Relaxed surfaces of Li4Ni3MnFe2W2O16 (Cm)

Miller indices refer to the conventional cell with roughly a = 10.2 Å, b = 5.9 Å, c = 9.6 Å, beta = 90.8°. A slab's termination, or an adsorbate's site, needn't be the most stable one. Unless it was free, the lattice is the bulk crystal's, which may come from another functional.

A (010) slab with H2O added as an adsorbate (6 Fe, 2 H, 12 Li, 3 Mn, 9 Ni, 49 O and 6 W atoms, net moment 3 μB), relaxed in r2SCAN+U with the first 22 atoms held:
87
Lattice="9.5587 0 0 -0.0008 10.1914 0 0 0 23.5106" pbc="T T F"
O 8.455 0.82 6.172
O 6.093 7.995 6.234
Ni 2.601 0.768 6.33
O 3.702 9.385 6.33
O 1.362 2.413 6.423
Fe 7.322 9.463 6.357
W 9.459 1.595 7.49
O 3.616 1.848 7.535
O 1.804 4.9 7.524
Li 9.552 4.923 7.534
O 6.62 5.102 7.542
W 4.673 8.445 7.517
O 8.426 8.489 7.51
O 1.257 0.158 7.582
Li 4.825 5.182 7.637
O 3.894 6.846 7.587
Ni 7.294 6.843 7.643
O 8.687 3.231 7.692
O 6.112 10.096 7.66
Li 5.408 1.614 7.835
Mn 2.42 3.275 7.774
Li 0.72 8.612 7.865
O 1.379 2.396 8.947
Fe 7.332 4.149 8.934
O 6.095 7.804 8.899
Ni 2.64 0.794 9.047
O 8.652 0.828 8.989
O 3.757 4.1 9.04
Ni 2.618 5.927 9.008
O 8.712 6.029 8.999
O 3.817 9.22 9.065
Fe 7.372 9.258 9.059
O 6.074 2.661 9.196
O 1.424 7.598 9.261
O 3.902 1.72 10.525
Ni 7.442 1.745 10.495
Li 0.725 3.402 10.509
W 4.757 3.371 10.51
O 8.369 3.519 10.467
O 5.987 4.883 10.546
O 1.267 5.294 10.523
W 9.547 6.665 10.512
O 3.567 6.8 10.527
Li 5.491 6.826 10.536
Mn 2.606 8.366 10.51
O 8.626 8.41 10.483
O 1.788 10.019 10.508
Li 4.769 10.121 10.519
Li 0.02 10.179 10.517
O 6.578 10.169 10.514
O 1.37 7.598 11.739
O 6.11 2.676 11.794
O 8.516 6.013 11.867
Fe 7.323 9.174 11.936
Ni 2.635 0.784 11.979
O 8.65 0.865 11.994
O 3.727 4.099 11.952
Fe 7.439 4.174 11.991
Ni 2.579 5.936 12.025
O 3.815 9.208 11.961
O 1.367 2.382 12.055
O 6.096 7.722 12.203
Li 5.397 1.613 13.127
Mn 2.409 3.279 13.218
Li 0.729 8.575 13.227
O 8.659 3.259 13.324
Li 4.692 5.2 13.302
O 6.079 10.09 13.319
O 1.236 0.169 13.453
W 9.438 1.6 13.488
O 3.604 1.853 13.472
O 1.826 4.892 13.515
O 3.844 6.863 13.456
W 4.667 8.444 13.524
O 8.423 8.57 13.459
O 6.463 4.987 13.555
Ni 7.416 6.813 13.55
Li 0.146 4.685 14.312
H 6.955 4.78 14.366
O 1.332 2.462 14.579
Fe 7.307 9.498 14.629
Ni 2.587 0.793 14.689
O 3.689 9.406 14.692
O 8.429 0.859 14.824
O 6.081 8.042 14.832
O 8.521 5.923 14.937
H 8.429 6.313 15.807

A (010) slab with H2O added as an adsorbate (6 Fe, 2 H, 12 Li, 3 Mn, 9 Ni, 49 O and 6 W atoms, net moment 3 μB), relaxed in r2SCAN+U with the first 22 atoms held:
87
Lattice="9.5587 0 0 -0.0008 10.1914 0 0 0 23.5106" pbc="T T F"
O 8.455 0.82 6.172
O 6.093 7.995 6.234
Ni 2.601 0.768 6.33
O 3.702 9.385 6.33
O 1.362 2.413 6.423
Fe 7.322 9.463 6.357
W 9.459 1.595 7.49
O 3.616 1.848 7.535
O 1.804 4.9 7.524
Li 9.552 4.923 7.534
O 6.62 5.102 7.542
W 4.673 8.445 7.517
O 8.426 8.489 7.51
O 1.257 0.158 7.582
Li 4.825 5.182 7.637
O 3.894 6.846 7.587
Ni 7.294 6.843 7.643
O 8.687 3.231 7.692
O 6.112 10.096 7.66
Li 5.408 1.614 7.835
Mn 2.42 3.275 7.774
Li 0.72 8.612 7.865
O 1.374 2.397 8.946
Fe 7.328 4.151 8.95
O 6.099 7.81 8.896
Ni 2.64 0.799 9.043
O 8.654 0.826 8.993
O 3.74 4.094 9.032
Ni 2.631 5.925 8.999
O 8.697 6.038 9.033
O 3.822 9.223 9.064
Fe 7.373 9.26 9.07
O 6.07 2.649 9.201
O 1.424 7.602 9.269
Li 0.031 0.001 10.505
O 3.884 1.714 10.504
Ni 7.456 1.762 10.5
Li 0.703 3.406 10.505
W 4.749 3.368 10.498
O 8.346 3.546 10.494
O 5.953 4.877 10.499
O 1.293 5.294 10.505
W 0.026 6.678 10.509
O 3.585 6.81 10.507
Li 5.495 6.824 10.494
Mn 2.624 8.375 10.507
O 8.638 8.406 10.517
O 1.792 10.019 10.505
Li 4.785 10.134 10.508
O 6.598 10.184 10.524
O 1.417 7.602 11.744
O 6.082 2.648 11.791
Ni 2.645 0.799 11.964
O 8.675 0.819 12.019
O 3.748 4.093 11.97
Ni 2.621 5.921 12.006
O 8.692 6.026 11.979
O 3.812 9.223 11.964
Fe 7.379 9.26 11.979
O 1.398 2.398 12.057
Fe 7.339 4.148 12.054
O 6.086 7.802 12.112
Li 5.414 1.585 13.123
Mn 2.437 3.271 13.235
Li 0.683 8.614 13.15
O 8.709 3.232 13.304
Li 4.821 5.19 13.343
O 1.281 0.146 13.43
O 3.846 6.85 13.417
Ni 7.303 6.841 13.38
O 6.123 10.083 13.351
W 9.479 1.593 13.516
O 3.641 1.85 13.477
Li 0.002 4.923 13.471
O 1.808 4.891 13.486
O 6.606 5.088 13.459
W 4.69 8.413 13.478
O 8.405 8.497 13.562
O 1.389 2.404 14.583
Ni 2.634 0.751 14.665
O 6.07 7.9 14.715
Fe 7.277 9.488 14.729
O 8.483 0.847 14.836
O 3.838 9.423 14.771
H 5.146 9.821 15.968
O 6.03 10.058 16.355
H 6.02 0.809 16.549

A (010) slab with H2O added as an adsorbate (6 Fe, 2 H, 12 Li, 3 Mn, 9 Ni, 49 O and 6 W atoms, net moment 3 μB), relaxed in r2SCAN+U with the first 22 atoms held:
87
Lattice="9.5587 0 0 -0.0008 10.1914 0 0 0 23.5106" pbc="T T F"
O 8.455 0.82 6.172
O 6.093 7.995 6.234
Ni 2.601 0.768 6.33
O 3.702 9.385 6.33
O 1.362 2.413 6.423
Fe 7.322 9.463 6.357
W 9.459 1.595 7.49
O 3.616 1.848 7.535
O 1.804 4.9 7.524
Li 9.552 4.923 7.534
O 6.62 5.102 7.542
W 4.673 8.445 7.517
O 8.426 8.489 7.51
O 1.257 0.158 7.582
Li 4.825 5.182 7.637
O 3.894 6.846 7.587
Ni 7.294 6.843 7.643
O 8.687 3.231 7.692
O 6.112 10.096 7.66
Li 5.408 1.614 7.835
Mn 2.42 3.275 7.774
Li 0.72 8.612 7.865
Fe 7.31 4.132 8.95
O 6.102 7.81 8.898
Ni 2.639 0.798 9.038
O 8.651 0.832 8.993
O 1.374 2.399 8.951
O 3.74 4.096 9.035
Ni 2.636 5.922 8.992
O 8.715 6.045 9.015
O 3.826 9.226 9.063
Fe 7.375 9.263 9.059
O 6.056 2.649 9.215
O 1.437 7.602 9.259
Li 0.031 0.011 10.492
O 6.593 0.004 10.507
O 3.869 1.707 10.495
Ni 7.437 1.778 10.506
W 4.706 3.368 10.53
O 8.333 3.557 10.513
O 5.941 4.87 10.52
O 1.299 5.295 10.514
W 0.037 6.683 10.488
O 3.605 6.805 10.487
Li 5.506 6.816 10.514
Mn 2.639 8.372 10.499
O 8.653 8.418 10.5
O 1.788 10.011 10.496
Li 4.779 10.146 10.518
Li 0.715 3.394 10.563
O 1.446 7.587 11.735
O 6.045 2.647 11.812
O 8.67 6.046 11.942
Fe 7.365 9.27 11.942
Ni 2.618 0.796 11.958
O 8.682 0.843 12.011
O 3.682 4.059 11.964
Fe 7.265 4.177 12.031
Ni 2.674 5.908 11.976
O 3.821 9.2 11.956
O 6.103 7.812 12.115
O 1.4 2.467 12.187
Li 0.715 8.624 13.096
Li 5.447 1.646 13.233
O 8.675 3.22 13.33
O 1.277 0.14 13.409
O 3.611 1.72 13.436
Mn 2.583 3.223 13.431
Li 9.406 4.925 13.402
O 3.906 6.814 13.443
Ni 7.319 6.865 13.363
O 6.117 10.105 13.352
W 9.503 1.618 13.491
O 1.668 4.996 13.506
O 6.683 5.109 13.515
W 4.683 8.417 13.487
O 8.441 8.499 13.482
Li 4.91 5.173 13.923
H 2.125 5.336 14.287
Fe 7.349 9.485 14.638
Ni 2.594 0.681 14.701
O 1.434 2.357 14.682
O 3.717 9.334 14.702
O 8.509 0.813 14.824
O 3.708 4.032 14.753
O 6.115 7.997 14.769
H 3.686 3.536 15.572

A (010) slab with H2O added as an adsorbate (6 Fe, 2 H, 12 Li, 3 Mn, 9 Ni, 49 O and 6 W atoms, net moment 3 μB), relaxed in r2SCAN+U with the first 22 atoms held:
87
Lattice="9.5587 0 0 -0.0008 10.1914 0 0 0 23.5106" pbc="T T F"
O 8.455 0.82 6.172
O 6.093 7.995 6.234
Ni 2.601 0.768 6.33
O 3.702 9.385 6.33
O 1.362 2.413 6.423
Fe 7.322 9.463 6.357
W 9.459 1.595 7.49
O 3.616 1.848 7.535
O 1.804 4.9 7.524
Li 9.552 4.923 7.534
O 6.62 5.102 7.542
W 4.673 8.445 7.517
O 8.426 8.489 7.51
O 1.257 0.158 7.582
Li 4.825 5.182 7.637
O 3.894 6.846 7.587
Ni 7.294 6.843 7.643
O 8.687 3.231 7.692
O 6.112 10.096 7.66
Li 5.408 1.614 7.835
Mn 2.42 3.275 7.774
Li 0.72 8.612 7.865
Fe 7.31 4.129 8.947
O 6.101 7.81 8.897
Ni 2.639 0.798 9.04
O 8.651 0.833 8.992
O 1.374 2.399 8.951
O 3.74 4.096 9.034
Ni 2.636 5.922 8.992
O 8.716 6.044 9.015
O 3.826 9.226 9.063
Fe 7.376 9.263 9.059
O 6.057 2.648 9.213
O 1.438 7.603 9.259
Li 0.031 0.01 10.493
O 6.593 0.003 10.507
O 3.874 1.705 10.5
Ni 7.437 1.776 10.504
W 4.705 3.37 10.529
O 8.335 3.556 10.511
O 5.942 4.871 10.52
O 1.3 5.295 10.514
W 0.037 6.681 10.489
O 3.604 6.806 10.489
Li 5.506 6.817 10.512
Mn 2.638 8.373 10.499
O 8.653 8.417 10.499
O 1.791 10.013 10.499
Li 4.78 10.144 10.512
Li 0.716 3.392 10.565
O 1.445 7.588 11.734
O 6.046 2.65 11.811
O 8.672 6.046 11.943
Fe 7.367 9.264 11.939
Ni 2.623 0.8 11.963
O 8.681 0.84 12.01
O 3.675 4.06 11.955
Fe 7.268 4.176 12.029
Ni 2.671 5.909 11.98
O 3.825 9.203 11.955
O 6.106 7.808 12.113
O 1.402 2.465 12.187
Li 0.71 8.631 13.086
Li 5.445 1.63 13.21
O 8.673 3.22 13.326
O 1.276 0.142 13.404
Mn 2.575 3.227 13.436
Li 9.391 4.93 13.421
O 3.903 6.813 13.434
Ni 7.32 6.863 13.363
O 6.119 10.099 13.351
W 9.498 1.618 13.491
O 3.615 1.731 13.456
O 1.662 4.99 13.511
O 6.691 5.105 13.517
W 4.684 8.417 13.486
O 8.441 8.498 13.481
Li 4.912 5.177 13.909
H 2.096 5.324 14.309
Fe 7.349 9.48 14.638
Ni 2.588 0.679 14.702
O 1.421 2.354 14.679
O 3.716 9.333 14.699
O 8.505 0.81 14.823
O 3.679 4.062 14.761
O 6.115 7.992 14.768
H 3.875 3.451 15.474

A (010) slab with NH3 added as an adsorbate (6 Fe, 3 H, 12 Li, 3 Mn, 1 N, 9 Ni, 48 O and 6 W atoms, net moment 3 μB), relaxed in r2SCAN+U with the first 22 atoms held:
88
Lattice="9.5587 0 0 -0.0008 10.1914 0 0 0 23.5106" pbc="T T F"
O 8.455 0.82 6.172
O 6.093 7.995 6.234
Ni 2.601 0.768 6.33
O 3.702 9.385 6.33
O 1.362 2.413 6.423
Fe 7.322 9.463 6.357
W 9.459 1.595 7.49
O 3.616 1.848 7.535
O 1.804 4.9 7.524
Li 9.552 4.923 7.534
O 6.62 5.102 7.542
W 4.673 8.445 7.517
O 8.426 8.489 7.51
O 1.257 0.158 7.582
Li 4.825 5.182 7.637
O 3.894 6.846 7.587
Ni 7.294 6.843 7.643
O 8.687 3.231 7.692
O 6.112 10.096 7.66
Li 5.408 1.614 7.835
Mn 2.42 3.275 7.774
Li 0.72 8.612 7.865
O 6.109 7.823 8.879
Ni 2.63 0.788 9.045
O 8.653 0.824 8.995
O 1.373 2.396 8.95
O 3.745 4.092 9.017
Fe 7.332 4.152 8.957
Ni 2.631 5.918 9.007
O 8.683 6.031 9.03
O 3.824 9.21 9.07
Fe 7.388 9.278 9.052
O 6.073 2.666 9.203
O 1.428 7.593 9.275
Li 5.498 6.875 10.372
O 3.867 1.696 10.49
Ni 7.448 1.751 10.51
W 4.718 3.344 10.499
O 8.33 3.543 10.513
O 1.276 5.281 10.484
W 0.017 6.656 10.513
O 3.591 6.782 10.541
Mn 2.622 8.362 10.523
O 8.627 8.399 10.495
O 1.792 10.007 10.516
Li 4.771 10.131 10.52
Li 0.028 10.183 10.525
O 6.588 10.169 10.517
Li 0.716 3.377 10.579
O 5.907 4.9 10.567
O 1.402 7.587 11.743
O 6.056 2.617 11.788
O 3.715 4.085 11.919
Fe 7.336 9.166 11.922
Ni 2.629 0.805 11.987
O 8.681 0.843 12.017
Ni 2.569 5.884 12.025
O 8.663 6.013 11.969
O 3.823 9.201 11.967
Fe 7.319 4.094 12.085
O 6.074 7.696 12.109
O 1.392 2.434 12.173
Li 5.087 5.649 12.381
Li 5.411 1.559 13.139
Li 0.716 8.598 13.157
O 6.106 10.038 13.315
O 1.266 0.131 13.441
O 8.655 3.221 13.358
Mn 2.538 3.311 13.396
O 1.688 4.89 13.432
O 6.51 5.078 13.433
O 3.875 6.833 13.419
Ni 7.289 6.808 13.411
W 9.51 1.61 13.497
O 3.631 1.754 13.463
Li 9.499 4.897 13.451
W 4.655 8.429 13.525
O 8.422 8.447 13.478
H 4.814 4.326 14.419
Fe 7.35 9.464 14.623
Ni 2.597 0.735 14.703
O 1.412 2.393 14.665
O 3.688 9.338 14.728
O 8.495 0.79 14.815
N 3.865 4.167 14.784
O 6.103 7.987 14.782
H 3.469 5.081 14.985
H 3.933 3.634 15.643

A (010) slab with NH3 added as an adsorbate (6 Fe, 3 H, 12 Li, 3 Mn, 1 N, 9 Ni, 48 O and 6 W atoms, net moment 5 μB), relaxed in r2SCAN+U with the first 22 atoms held:
88
Lattice="9.5587 0 0 -0.0008 10.1914 0 0 0 23.5106" pbc="T T F"
O 8.455 0.82 6.172
O 6.093 7.995 6.234
Ni 2.601 0.768 6.33
O 3.702 9.385 6.33
O 1.362 2.413 6.423
Fe 7.322 9.463 6.357
W 9.459 1.595 7.49
O 3.616 1.848 7.535
O 1.804 4.9 7.524
Li 9.552 4.923 7.534
O 6.62 5.102 7.542
W 4.673 8.445 7.517
O 8.426 8.489 7.51
O 1.257 0.158 7.582
Li 4.825 5.182 7.637
O 3.894 6.846 7.587
Ni 7.294 6.843 7.643
O 8.687 3.231 7.692
O 6.112 10.096 7.66
Li 5.408 1.614 7.835
Mn 2.42 3.275 7.774
Li 0.72 8.612 7.865
O 1.372 2.399 8.946
O 6.101 7.808 8.896
Ni 2.641 0.805 9.047
O 8.652 0.826 8.994
O 3.732 4.094 9.036
Fe 7.322 4.159 8.962
Ni 2.635 5.922 9.003
O 8.702 6.035 9.035
O 3.822 9.223 9.061
Fe 7.377 9.261 9.058
O 6.065 2.654 9.203
O 1.43 7.598 9.268
Li 0.03 0.011 10.511
O 3.879 1.724 10.509
Ni 7.434 1.763 10.496
Li 0.699 3.406 10.505
W 4.749 3.379 10.505
O 8.338 3.55 10.505
O 5.944 4.879 10.494
O 1.3 5.292 10.513
W 0.033 6.67 10.511
O 3.593 6.807 10.514
Li 5.5 6.829 10.506
Mn 2.632 8.375 10.5
O 8.643 8.406 10.512
O 1.795 10.017 10.5
Li 4.769 10.154 10.497
O 6.575 10.177 10.499
O 1.432 7.595 11.738
O 6.073 2.646 11.806
O 3.829 9.228 11.945
Fe 7.357 9.245 11.931
Ni 2.644 0.784 11.984
O 8.588 0.858 11.999
O 3.758 4.1 11.989
Ni 2.64 5.932 12.024
O 8.699 6.025 11.981
O 1.389 2.406 12.063
Fe 7.373 4.093 12.106
O 6.085 7.804 12.143
Li 0.706 8.596 13.109
Li 5.42 1.615 13.18
Mn 2.441 3.27 13.24
O 1.197 0.149 13.299
O 8.74 3.205 13.332
Li 4.837 5.236 13.336
O 6.147 10.108 13.341
Ni 7.302 6.833 13.377
W 9.504 1.521 13.477
O 3.618 1.803 13.476
Li 0.023 4.894 13.468
O 1.83 4.898 13.502
O 6.621 5.082 13.474
O 3.871 6.902 13.482
W 4.678 8.493 13.505
O 8.435 8.468 13.494
O 1.45 2.392 14.592
Fe 7.345 9.462 14.642
O 3.77 9.53 14.663
O 6.1 8.019 14.802
O 8.553 0.761 14.878
Ni 2.742 0.944 14.853
H 0.761 0.236 16.14
N 1.754 0.202 16.372
H 2.037 9.431 16.512
H 1.889 0.712 17.237

A (010) slab with NH3 added as an adsorbate (6 Fe, 3 H, 12 Li, 3 Mn, 1 N, 9 Ni, 48 O and 6 W atoms, net moment 3 μB), relaxed in r2SCAN+U with the first 22 atoms held:
88
Lattice="9.5587 0 0 -0.0008 10.1914 0 0 0 23.5106" pbc="T T F"
O 8.455 0.82 6.172
O 6.093 7.995 6.234
Ni 2.601 0.768 6.33
O 3.702 9.385 6.33
O 1.362 2.413 6.423
Fe 7.322 9.463 6.357
W 9.459 1.595 7.49
O 3.616 1.848 7.535
O 1.804 4.9 7.524
Li 9.552 4.923 7.534
O 6.62 5.102 7.542
W 4.673 8.445 7.517
O 8.426 8.489 7.51
O 1.257 0.158 7.582
Li 4.825 5.182 7.637
O 3.894 6.846 7.587
Ni 7.294 6.843 7.643
O 8.687 3.231 7.692
O 6.112 10.096 7.66
Li 5.408 1.614 7.835
Mn 2.42 3.275 7.774
Li 0.72 8.612 7.865
O 1.374 2.397 8.946
Fe 7.328 4.151 8.949
O 6.1 7.81 8.896
Ni 2.64 0.798 9.042
O 8.654 0.826 8.993
O 3.741 4.093 9.032
Ni 2.63 5.925 8.999
O 8.698 6.04 9.031
O 3.822 9.223 9.063
Fe 7.373 9.26 9.073
O 6.071 2.65 9.2
O 1.424 7.603 9.27
Li 0.03 -0.001 10.506
O 3.886 1.712 10.502
Ni 7.456 1.761 10.499
Li 0.704 3.407 10.502
W 4.75 3.365 10.495
O 8.347 3.546 10.491
O 5.953 4.876 10.502
O 1.291 5.294 10.505
W 0.026 6.681 10.505
O 3.586 6.807 10.505
Li 5.496 6.828 10.498
Mn 2.627 8.375 10.51
O 8.637 8.408 10.52
O 1.792 10.018 10.504
Li 4.785 10.128 10.507
O 6.597 10.184 10.53
O 1.418 7.602 11.744
O 6.082 2.645 11.791
Ni 2.649 0.796 11.961
O 8.669 0.82 12.017
O 3.749 4.091 11.968
Ni 2.621 5.919 12.005
O 8.69 6.03 11.975
O 3.817 9.218 11.957
Fe 7.371 9.261 11.988
O 1.403 2.4 12.054
Fe 7.338 4.146 12.051
O 6.091 7.807 12.112
Li 5.419 1.589 13.133
Li 0.683 8.617 13.143
Mn 2.443 3.27 13.234
O 8.714 3.24 13.296
Li 4.829 5.193 13.313
O 1.279 0.149 13.419
Li 0.008 4.928 13.441
O 3.847 6.84 13.409
Ni 7.298 6.839 13.376
O 6.114 10.082 13.386
W 9.482 1.6 13.506
O 3.644 1.846 13.475
O 1.812 4.889 13.488
O 6.61 5.082 13.461
W 4.678 8.411 13.491
O 8.407 8.492 13.57
O 1.395 2.404 14.583
Ni 2.628 0.749 14.657
O 6.057 7.877 14.717
O 3.779 9.391 14.748
Fe 7.287 9.484 14.735
O 8.495 0.858 14.831
H 5.308 9.807 16.266
N 6.277 9.904 16.582
H 6.421 0.64 16.963
H 6.419 9.223 17.318

A (010) slab with NH3 added as an adsorbate (6 Fe, 3 H, 12 Li, 3 Mn, 1 N, 9 Ni, 48 O and 6 W atoms, net moment 3 μB), relaxed in r2SCAN+U with the first 22 atoms held:
88
Lattice="9.5587 0 0 -0.0008 10.1914 0 0 0 23.5106" pbc="T T F"
O 8.455 0.82 6.172
O 6.093 7.995 6.234
Ni 2.601 0.768 6.33
O 3.702 9.385 6.33
O 1.362 2.413 6.423
Fe 7.322 9.463 6.357
W 9.459 1.595 7.49
O 3.616 1.848 7.535
O 1.804 4.9 7.524
Li 9.552 4.923 7.534
O 6.62 5.102 7.542
W 4.673 8.445 7.517
O 8.426 8.489 7.51
O 1.257 0.158 7.582
Li 4.825 5.182 7.637
O 3.894 6.846 7.587
Ni 7.294 6.843 7.643
O 8.687 3.231 7.692
O 6.112 10.096 7.66
Li 5.408 1.614 7.835
Mn 2.42 3.275 7.774
Li 0.72 8.612 7.865
O 1.373 2.398 8.947
O 6.1 7.81 8.895
O 8.654 0.83 8.994
O 3.737 4.092 9.035
Fe 7.322 4.148 8.952
Ni 2.634 5.925 8.999
O 8.702 6.039 9.031
Ni 2.637 0.801 9.052
O 3.822 9.227 9.062
Fe 7.377 9.262 9.06
O 6.065 2.649 9.207
O 1.432 7.604 9.268
Li 0.036 0.011 10.501
O 3.874 1.714 10.515
Ni 7.449 1.765 10.507
Li 0.697 3.406 10.504
W 4.739 3.365 10.505
O 8.339 3.549 10.497
O 5.947 4.874 10.508
O 1.299 5.295 10.504
W 0.034 6.676 10.505
O 3.594 6.809 10.505
Li 5.503 6.826 10.507
Mn 2.634 8.376 10.505
O 8.647 8.411 10.502
O 1.798 10.02 10.522
Li 4.778 10.144 10.506
O 6.59 10.189 10.506
O 1.43 7.601 11.741
O 6.065 2.642 11.803
Fe 7.37 9.247 11.935
Ni 2.64 0.793 12.004
O 8.664 0.827 12.02
O 3.742 4.086 11.979
Ni 2.638 5.927 12.011
O 8.694 6.026 11.97
O 3.831 9.218 11.952
O 1.369 2.401 12.071
Fe 7.324 4.143 12.057
O 6.121 7.794 12.118
Li 0.726 8.655 13.104
Li 5.372 1.606 13.165
Mn 2.414 3.281 13.246
O 8.659 3.214 13.303
Li 4.838 5.184 13.333
O 6.125 10.098 13.34
O 3.903 6.841 13.432
Ni 7.319 6.841 13.379
O 1.276 0.186 13.453
W 9.474 1.593 13.517
O 3.584 1.838 13.523
O 1.805 4.915 13.482
Li 9.552 4.896 13.457
O 6.621 5.095 13.476
W 4.684 8.441 13.492
O 8.451 8.486 13.497
O 1.316 2.489 14.581
Fe 7.334 9.466 14.632
O 3.746 9.374 14.687
Ni 2.581 0.801 14.822
O 6.122 7.993 14.782
O 8.508 0.795 14.884
H 0.595 0.245 16.266
N 1.583 0.139 16.492
H 1.785 9.349 16.643
H 1.756 0.632 17.36

A (010) slab (6 Fe, 12 Li, 3 Mn, 9 Ni, 48 O and 6 W atoms, net moment 3 μB), relaxed in r2SCAN+U with the first 22 atoms held:
84
Lattice="9.5587 0 0 -0.0008 10.1914 0 0 0 23.5106" pbc="T T F"
O 8.455 0.82 6.172
O 6.093 7.995 6.234
Ni 2.601 0.768 6.33
O 3.702 9.385 6.33
O 1.362 2.413 6.423
Fe 7.322 9.463 6.357
W 9.459 1.595 7.49
O 3.616 1.848 7.535
O 1.804 4.9 7.524
Li 9.552 4.923 7.534
O 6.62 5.102 7.542
W 4.673 8.445 7.517
O 8.426 8.489 7.51
O 1.257 0.158 7.582
Li 4.825 5.182 7.637
O 3.894 6.846 7.587
Ni 7.294 6.843 7.643
O 8.687 3.231 7.692
O 6.112 10.096 7.66
Li 5.408 1.614 7.835
Mn 2.42 3.275 7.774
Li 0.72 8.612 7.865
O 1.373 2.398 8.946
O 6.1 7.809 8.896
Ni 2.638 0.799 9.044
O 8.654 0.829 8.994
O 3.739 4.094 9.035
Fe 7.325 4.149 8.95
Ni 2.632 5.924 9
O 8.7 6.038 9.032
O 3.822 9.224 9.063
Fe 7.376 9.261 9.061
O 6.066 2.651 9.205
O 1.426 7.602 9.27
Li 0.03 0.005 10.508
O 3.876 1.716 10.505
Ni 7.45 1.765 10.503
Li 0.699 3.406 10.506
W 4.743 3.367 10.504
O 8.341 3.548 10.497
O 5.95 4.876 10.508
O 1.294 5.294 10.507
W 0.03 6.677 10.507
O 3.588 6.807 10.508
Li 5.496 6.827 10.507
Mn 2.629 8.375 10.508
O 8.639 8.408 10.506
O 1.792 10.017 10.508
Li 4.778 10.141 10.508
O 6.589 10.189 10.508
O 1.424 7.6 11.745
O 6.072 2.647 11.8
Fe 7.361 9.25 11.944
Ni 2.639 0.798 11.97
O 8.66 0.827 12.018
O 3.74 4.091 11.976
Ni 2.632 5.923 12.013
O 8.688 6.027 11.974
O 3.822 9.22 11.953
O 1.377 2.397 12.064
Fe 7.329 4.151 12.053
O 6.099 7.799 12.124
Li 0.719 8.615 13.147
Li 5.413 1.617 13.177
Mn 2.422 3.274 13.237
O 8.688 3.229 13.311
O 6.111 10.093 13.35
O 1.261 0.159 13.431
Li 4.825 5.179 13.362
O 3.891 6.843 13.43
Ni 7.302 6.841 13.379
W 9.46 1.593 13.518
O 3.618 1.847 13.479
O 1.803 4.898 13.486
Li 9.551 4.918 13.48
O 6.612 5.093 13.47
W 4.673 8.442 13.499
O 8.429 8.483 13.503
O 1.364 2.415 14.587
Ni 2.603 0.769 14.684
O 3.704 9.383 14.686
Fe 7.324 9.461 14.651
O 8.458 0.817 14.838
O 6.094 7.994 14.784
